Orthorhombic Mg2NiSO3 from first principles

This crystal was modelled from Mg2PdO4 (Cmmm; itself a constructed crystal) by replacing Pd by Ni, then replacing 25% of the O by S in an ordered pattern.

Method
VASP relaxed the cell in r2SCAN, with PBE PAW potentials (O, Mg, S, Ni), a 520 eV cutoff, Gaussian smearing of 0.1 eV. That geometry also served for the hybrid HSE06 (VASP) and PBEsol+U (VASP; U = 6.2 eV on Ni d). A copy was also relaxed with PBEsol (Quantum ESPRESSO).

Computing times, on virtual CPUs of a shared Intel Xeon server
Method | k-points | One run
r2SCAN (VASP) | 8×8×14 | not given
r2SCAN (GPAW) | 8×8×14 | 5.9 min on 8 CPUs
PBEsol (Quantum ESPRESSO) | 8×8×14 | not given
PBEsol+U (VASP) | 8×8×14 | not given
TPSS (VASP) | 8×8×14 | not given
HSE06 (VASP) | 8×8×14 | not given
PBEsol+DMFT (w2dynamics) | 12×8×8 | not given
One run is the wall time to compute the 7-atom cell from scratch, at fixed geometry with those k-points, plus any analysis of its bands, orbitals and charges, which differs between methods. HSE06 (VASP) takes its exact exchange from every second k-point along each axis. DMFT's k-points and times are for primitive cells, which can have fewer atoms, and one run covers its bands and all the iterations of its loop.

A machine-learned potential finds that this structure, once disturbed, distorts and gains at least 55 meV per atom. The properties listed below are for a state with no moment on Ni. The formation energy's elemental references include the S8 molecule.

Structure
The crystal is orthorhombic, Amm2 (No. 38), with a = 2.955 Å, b = 9.067 Å, c = 5.774 Å. Its sites are S 2a (0, 0, 0.219); O 2a (0, 0, 0.718), 4e (1/2, 0.288, 0.011); Mg 4d (0, 0.281, 0.273); Ni 2b (1/2, 0, 0.496).

Properties
Method | Band gap (eV) | Formation energy (eV/atom) | Volume per atom (Å³)
r2SCAN | 0.70 | −1.911 | 11.05
HSE06 | 1.41 | n/a | n/a
PBEsol | 0.50 | −1.735 | 11.05
PBEsol+U | 0.41 | n/a | n/a

In r2SCAN the gap is indirect; the valence edge is mainly O p and S p; the conduction edge is mainly Ni d. In GPAW, r2SCAN gives a band gap of 0.79 eV. Dynamical mean-field theory (PBEsol+DMFT in w2dynamics; U = 8.9 eV and J = 0.93 eV on Ni d; a static U of 8 eV on O p and 3 eV on S p) describes the paramagnet at 600 K. Such results depend on U and J, and a gap is typically 0.6 eV off. The paramagnet is an insulator, whose states are 30% Ni d just below the gap and 44% just above. It has a gap of about 0.6 eV and no large unscreened d moment.